Relaxed surfaces of MnTi6NC6 (R-3)

Miller indices refer to the conventional cell with roughly a = 8.0 Å, c = 7.4 Å. A slab's termination, or an adsorbate's site, needn't be the most stable one. Unless it was free, the lattice is the bulk crystal's, which may come from another functional.

A (3-2-12) slab (60 C, 10 Mn, 10 N and 60 Ti atoms), relaxed in r2SCAN:
140
Lattice="6.7766 0 0 2.7099 18.974 0 0 0 23.313" pbc="T T F"
C 2.037 0.69 7.349
C 6.115 2.03 7.34
C 0.684 4.732 7.348
C 4.745 6.106 7.331
C 3.392 10.177 7.349
C 7.47 11.517 7.34
C 2.039 14.219 7.348
C 6.1 15.593 7.331
C 3.373 3.386 7.364
Ti 5.426 4.059 7.431
Ti 2.709 5.418 7.444
N 2.038 7.45 7.386
C 6.102 8.8 7.354
C 4.728 12.873 7.364
Ti 6.781 13.546 7.431
Ti 4.064 14.905 7.444
N 3.393 16.937 7.386
C 7.457 18.287 7.354
Ti 0.008 0.005 7.463
Ti 4.066 1.367 7.465
Mn 1.356 2.709 7.493
Ti 6.788 6.765 7.451
Ti 4.053 8.13 7.452
Ti 1.363 9.492 7.463
Ti 5.421 10.854 7.465
Mn 2.711 12.196 7.493
Ti 8.143 16.252 7.451
Ti 5.408 17.617 7.452
C 6.777 0.012 9.528
Ti 2.027 0.687 9.536
N 4.057 1.358 9.485
Ti 6.111 2.039 9.539
C 1.355 2.701 9.535
Ti 3.385 3.394 9.533
C 5.428 4.088 9.494
Ti 0.678 4.734 9.532
C 2.739 5.425 9.487
Mn 4.747 6.092 9.523
C 6.754 6.769 9.499
Ti 2.038 7.449 9.537
C 4.071 8.102 9.495
Ti 6.105 8.802 9.534
C 8.132 9.499 9.528
Ti 3.382 10.174 9.536
N 5.412 10.845 9.485
Ti 7.466 11.526 9.539
C 2.71 12.188 9.535
Ti 4.74 12.881 9.533
C 6.783 13.575 9.494
Ti 2.033 14.221 9.532
C 4.094 14.912 9.487
Mn 6.102 15.579 9.523
C 8.109 16.256 9.499
Ti 3.393 16.936 9.537
C 5.426 17.589 9.495
Ti 7.46 18.289 9.534
C 4.745 6.086 11.632
Ti 6.767 6.771 11.641
Ti 4.061 8.136 11.647
C 6.12 8.819 11.646
C 6.1 15.573 11.632
Ti 8.122 16.258 11.641
Ti 5.416 17.623 11.647
C 7.475 18.306 11.646
Mn 0 0 11.656
C 2.012 0.668 11.667
Ti 4.071 1.351 11.666
C 6.092 2.009 11.662
Ti 1.364 2.716 11.672
C 3.387 3.401 11.681
Ti 5.413 4.063 11.653
N 0.677 4.743 11.656
Ti 2.719 5.424 11.66
C 2.04 7.478 11.651
Mn 1.355 9.487 11.656
C 3.367 10.155 11.667
Ti 5.426 10.838 11.666
C 7.447 11.496 11.662
Ti 2.719 12.203 11.672
C 4.742 12.888 11.681
Ti 6.768 13.55 11.653
N 2.032 14.23 11.656
Ti 4.074 14.911 11.66
C 3.395 16.965 11.651
Ti 2.027 0.685 13.779
C 4.061 1.385 13.818
Ti 6.094 2.038 13.776
C 1.378 2.718 13.814
Mn 3.384 3.395 13.79
C 5.393 4.062 13.826
Ti 7.454 4.753 13.781
C 2.703 5.399 13.819
Ti 4.747 6.093 13.78
C 6.777 6.786 13.778
Ti 2.02 7.448 13.774
N 4.075 8.129 13.828
Ti 6.104 8.8 13.777
C 1.355 9.475 13.785
Ti 3.382 10.172 13.779
C 5.416 10.872 13.818
Ti 7.449 11.525 13.776
C 2.733 12.205 13.814
Mn 4.739 12.882 13.79
C 6.747 13.549 13.826
Ti 8.809 14.24 13.781
C 4.058 14.886 13.819
Ti 6.102 15.58 13.78
C 8.132 16.273 13.778
Ti 3.375 16.935 13.774
N 5.43 17.616 13.828
Ti 7.459 18.287 13.777
C 2.71 18.962 13.785
Mn 6.776 6.778 15.82
Ti 4.065 8.12 15.848
Mn 8.131 16.265 15.82
Ti 5.42 17.607 15.848
Ti 4.079 1.357 15.861
N 6.094 2.037 15.927
Ti 1.344 2.722 15.862
Ti 5.422 4.069 15.869
Ti 2.706 5.428 15.882
C 4.759 6.101 15.949
Ti 8.123 9.482 15.85
Ti 5.434 10.844 15.861
N 7.449 11.524 15.927
Ti 2.699 12.209 15.862
Ti 6.777 13.556 15.869
Ti 4.061 14.915 15.882
C 6.113 15.588 15.949
Ti 9.478 18.969 15.85
C 2.03 0.687 15.959
C 3.386 3.381 15.982
C 7.448 4.755 15.965
C 2.016 7.457 15.973
C 6.094 8.797 15.964
C 3.385 10.174 15.959
C 4.741 12.868 15.982
C 8.803 14.242 15.965
C 3.371 16.944 15.973
C 7.449 18.284 15.964
